Relaxed crystal structures

Hg8Cd3OsTe8S4 (Cm), relaxed in r2SCAN+rVV10:
{"group": "Cm", "cell": {"a": 16.14, "b": 13.316, "c": 7.501, "beta": 115.29}, "sites": [["Hg", "4b", 0, 0.1414, 0], ["Hg", "4b", 0.0078, 0.3475, 0.4896], ["Hg", "4b", 0.2479, 0.1493, 0.9361], ["Hg", "4b", 0.2704, 0.3501, 0.4386], ["Cd", "2a", 0.2711, 0, 0.4817], ["Cd", "2a", 0.521, 0, 0.9894], ["Cd", "2a", 0.7605, 0, 0.971], ["Os", "2a", 0.0292, 0, 0.476], ["Te", "4b", 0.193, 0.1665, 0.2371], ["Te", "4b", 0.1969, 0.334, 0.7197], ["Te", "4b", 0.4398, 0.1676, 0.0823], ["Te", "4b", 0.4621, 0.3577, 0.5946], ["S", "2a", 0.1806, 0, 0.7006], ["S", "2a", 0.4451, 0, 0.6135], ["S", "2a", 0.6903, 0, 0.2113], ["S", "2a", 0.9362, 0, 0.1481]]}

Hg8Cd3OsTe8S4 (Cm), relaxed in HSEsol:
{"group": "Cm", "cell": {"a": 16.049, "b": 13.17, "c": 7.473, "beta": 115.39}, "sites": [["Hg", "4b", 0, 0.1459, 0], ["Hg", "4b", 0.0008, 0.3397, 0.493], ["Hg", "4b", 0.2479, 0.1544, 0.9177], ["Hg", "4b", 0.2628, 0.3482, 0.4177], ["Cd", "2a", 0.2684, 0, 0.4784], ["Cd", "2a", 0.519, 0, 0.9818], ["Cd", "2a", 0.7605, 0, 0.9559], ["Os", "2a", 0.0269, 0, 0.4675], ["Te", "4b", 0.193, 0.1639, 0.2208], ["Te", "4b", 0.1929, 0.3351, 0.7018], ["Te", "4b", 0.4402, 0.1665, 0.0837], ["Te", "4b", 0.4564, 0.3602, 0.5904], ["S", "2a", 0.1792, 0, 0.6973], ["S", "2a", 0.4431, 0, 0.6062], ["S", "2a", 0.6899, 0, 0.1946], ["S", "2a", 0.9355, 0, 0.137]]}

Hg8Cd3WTe8S4 (Cm), relaxed in r2SCAN+rVV10:
{"group": "Cm", "cell": {"a": 16.327, "b": 13.455, "c": 7.642, "beta": 116.92}, "sites": [["Hg", "4b", 0, 0.1559, 0], ["Hg", "4b", 0.0008, 0.3397, 0.5086], ["Hg", "4b", 0.2422, 0.3374, 0.3826], ["Hg", "4b", 0.2495, 0.1604, 0.8971], ["Cd", "2a", 0.0224, 0, 0.4869], ["Cd", "2a", 0.5179, 0, 0.9828], ["Cd", "2a", 0.7737, 0, 0.9684], ["W", "2a", 0.2677, 0, 0.4572], ["Te", "4b", 0.1934, 0.3425, 0.6985], ["Te", "4b", 0.1986, 0.1454, 0.2105], ["Te", "4b", 0.4414, 0.341, 0.5944], ["Te", "4b", 0.4457, 0.1629, 0.1], ["S", "2a", 0.2011, 0, 0.6608], ["S", "2a", 0.4261, 0, 0.5949], ["S", "2a", 0.6912, 0, 0.1794], ["S", "2a", 0.9463, 0, 0.1161]]}

Hg7Cd4MoTe8S4 (P1), relaxed in r2SCAN+rVV10:
{"group": "P1", "cell": {"a": 10.508, "b": 7.598, "c": 10.699, "alpha": 68.19, "beta": 85.95, "gamma": 70.04}, "sites": [["Mo", "1a", 0.836, 0.9501, 0.864], ["Hg", "1a", 0.4136, 0.0223, 0.9036], ["Hg", "1a", 0.6537, 0.6679, 0.6663], ["Hg", "1a", 0.5942, 0.3537, 0.0906], ["Hg", "1a", 0.3483, 0.9821, 0.3374], ["Hg", "1a", 0.9038, 0.016, 0.412], ["Hg", "1a", 0.1723, 0.6618, 0.1732], ["Hg", "1a", 0.0803, 0.322, 0.6051], ["Cd", "1a", 0.2637, 0.6422, 0.7278], ["Cd", "1a", 0.018, 0.363, 0.9775], ["Cd", "1a", 0.7764, 0.643, 0.2256], ["Cd", "1a", 0.5149, 0.3805, 0.4722], ["Te", "1a", 0.5389, 0.9899, 0.1398], ["Te", "1a", 0.6118, 0.0291, 0.7092], ["Te", "1a", 0.3541, 0.6659, 0.9651], ["Te", "1a", 0.7834, 0.3213, 0.893], ["Te", "1a", 0.0131, 0.9692, 0.6616], ["Te", "1a", 0.1035, 0.0198, 0.2205], ["Te", "1a", 0.8518, 0.6554, 0.4699], ["Te", "1a", 0.2794, 0.3254, 0.4068], ["S", "1a", 0.4409, 0.6687, 0.5562], ["S", "1a", 0.1952, 0.3314, 0.8065], ["S", "1a", 0.9597, 0.6589, 0.0565], ["S", "1a", 0.6961, 0.3417, 0.3053]]}

Hg8Cd3WTe8S4 (Cm), relaxed in r2SCAN:
{"group": "Cm", "cell": {"a": 16.462, "b": 13.531, "c": 7.724, "beta": 117.12}, "sites": [["Hg", "4b", 0, 0.1557, 0], ["Hg", "4b", 0.0004, 0.3395, 0.5047], ["Hg", "4b", 0.2436, 0.3381, 0.3832], ["Hg", "4b", 0.2485, 0.1604, 0.8951], ["Cd", "2a", 0.0204, 0, 0.4825], ["Cd", "2a", 0.5175, 0, 0.9845], ["Cd", "2a", 0.7717, 0, 0.9634], ["W", "2a", 0.2671, 0, 0.4542], ["Te", "4b", 0.1928, 0.3422, 0.6946], ["Te", "4b", 0.1991, 0.1453, 0.2097], ["Te", "4b", 0.4424, 0.3407, 0.5957], ["Te", "4b", 0.445, 0.1632, 0.0979], ["S", "2a", 0.2, 0, 0.6537], ["S", "2a", 0.4248, 0, 0.5946], ["S", "2a", 0.6911, 0, 0.1762], ["S", "2a", 0.9448, 0, 0.1132]]}

Hg8Cd3RhTe8S4 (Cm), relaxed in r2SCAN+rVV10:
{"group": "Cm", "cell": {"a": 15.788, "b": 13.483, "c": 7.385, "beta": 113.95}, "sites": [["Hg", "4b", 0, 0.144, 0], ["Hg", "4b", 0.0121, 0.3465, 0.5038], ["Hg", "4b", 0.2489, 0.1531, 0.9613], ["Hg", "4b", 0.2761, 0.3489, 0.4559], ["Cd", "2a", 0.274, 0, 0.5092], ["Cd", "2a", 0.5247, 0, 0.9992], ["Cd", "2a", 0.7659, 0, 0.9977], ["Rh", "2a", 0.0434, 0, 0.4806], ["Te", "4b", 0.1929, 0.1662, 0.269], ["Te", "4b", 0.2021, 0.3357, 0.7464], ["Te", "4b", 0.4434, 0.1674, 0.0934], ["Te", "4b", 0.4688, 0.3542, 0.5975], ["S", "2a", 0.1884, 0, 0.7419], ["S", "2a", 0.4489, 0, 0.6231], ["S", "2a", 0.6929, 0, 0.2412], ["S", "2a", 0.9418, 0, 0.151]]}

Hg8Cd3IrTe8S4 (Cm), relaxed in r2SCAN+rVV10:
{"group": "Cm", "cell": {"a": 15.854, "b": 13.496, "c": 7.403, "beta": 114.27}, "sites": [["Hg", "4b", 0, 0.1425, 0], ["Hg", "4b", 0.0109, 0.3486, 0.4995], ["Hg", "4b", 0.2489, 0.1526, 0.9549], ["Hg", "4b", 0.2742, 0.3496, 0.4496], ["Cd", "2a", 0.2711, 0, 0.4997], ["Cd", "2a", 0.5226, 0, 0.996], ["Cd", "2a", 0.7643, 0, 0.9898], ["Ir", "2a", 0.0383, 0, 0.4842], ["Te", "4b", 0.1926, 0.1666, 0.2607], ["Te", "4b", 0.2009, 0.3354, 0.7394], ["Te", "4b", 0.4426, 0.168, 0.0895], ["Te", "4b", 0.4671, 0.3531, 0.5954], ["S", "2a", 0.1854, 0, 0.7332], ["S", "2a", 0.4465, 0, 0.6196], ["S", "2a", 0.6917, 0, 0.2329], ["S", "2a", 0.9406, 0, 0.1532]]}

Hg7Cd4PdTe8S4 (P1), relaxed in r2SCAN+rVV10:
{"group": "P1", "cell": {"a": 10.461, "b": 7.667, "c": 10.477, "alpha": 69.56, "beta": 87.17, "gamma": 69.37}, "sites": [["Pd", "1a", 0.8458, 0.9699, 0.8664], ["Hg", "1a", 0.4155, 0.027, 0.9004], ["Hg", "1a", 0.6477, 0.6889, 0.6559], ["Hg", "1a", 0.6039, 0.3314, 0.0877], ["Hg", "1a", 0.3392, 0.9789, 0.3352], ["Hg", "1a", 0.9061, 0.023, 0.4194], ["Hg", "1a", 0.16, 0.652, 0.1578], ["Hg", "1a", 0.0858, 0.3358, 0.5933], ["Cd", "1a", 0.2624, 0.6483, 0.7332], ["Cd", "1a", 0.0197, 0.3449, 0.9762], ["Cd", "1a", 0.7779, 0.6388, 0.222], ["Cd", "1a", 0.5214, 0.3689, 0.4806], ["Te", "1a", 0.5381, 0.9874, 0.1465], ["Te", "1a", 0.6251, 0.0236, 0.7206], ["Te", "1a", 0.3635, 0.6683, 0.9701], ["Te", "1a", 0.7788, 0.3305, 0.8751], ["Te", "1a", 0.0165, 0.9909, 0.6682], ["Te", "1a", 0.0969, 0.0047, 0.2181], ["Te", "1a", 0.853, 0.67, 0.4663], ["Te", "1a", 0.2829, 0.3262, 0.399], ["S", "1a", 0.4357, 0.67, 0.5549], ["S", "1a", 0.1991, 0.3394, 0.8054], ["S", "1a", 0.9482, 0.6501, 0.0433], ["S", "1a", 0.6972, 0.3447, 0.3053]]}

Hg8Cd3PtTe8S4 (Cm), relaxed in r2SCAN+rVV10:
{"group": "Cm", "cell": {"a": 16.234, "b": 13.271, "c": 7.554, "beta": 116.04}, "sites": [["Hg", "4b", 0, 0.1502, 0], ["Hg", "4b", 0.0048, 0.341, 0.4993], ["Hg", "4b", 0.2488, 0.1559, 0.9188], ["Hg", "4b", 0.2675, 0.3451, 0.4201], ["Cd", "2a", 0.274, 0, 0.481], ["Cd", "2a", 0.5245, 0, 0.9882], ["Cd", "2a", 0.7671, 0, 0.9657], ["Pt", "2a", 0.0352, 0, 0.4672], ["Te", "4b", 0.1948, 0.1627, 0.2198], ["Te", "4b", 0.1979, 0.3372, 0.7043], ["Te", "4b", 0.4428, 0.1639, 0.0894], ["Te", "4b", 0.4594, 0.3553, 0.5944], ["S", "2a", 0.1893, 0, 0.6987], ["S", "2a", 0.4478, 0, 0.6136], ["S", "2a", 0.6951, 0, 0.199], ["S", "2a", 0.9413, 0, 0.1309]]}

Hg8Cd3PtTe8S4 (Cm), no spin, relaxed in r2SCAN+rVV10:
{"group": "Cm", "cell": {"a": 15.77, "b": 13.688, "c": 7.354, "beta": 114.34}, "sites": [["Hg", "4b", 0, 0.1445, 0], ["Hg", "4b", 0.0026, 0.3497, 0.5022], ["Hg", "4b", 0.248, 0.1556, 0.9547], ["Hg", "4b", 0.2698, 0.35, 0.453], ["Cd", "2a", 0.2629, 0, 0.5018], ["Cd", "2a", 0.5206, 0, 0.9976], ["Cd", "2a", 0.7637, 0, 0.9904], ["Pt", "2a", 0.0365, 0, 0.4844], ["Te", "4b", 0.1915, 0.167, 0.2639], ["Te", "4b", 0.1964, 0.3367, 0.742], ["Te", "4b", 0.4421, 0.1676, 0.0888], ["Te", "4b", 0.4635, 0.3462, 0.5915], ["S", "2a", 0.1821, 0, 0.7454], ["S", "2a", 0.4403, 0, 0.6185], ["S", "2a", 0.6911, 0, 0.2357], ["S", "2a", 0.9404, 0, 0.1468]]}
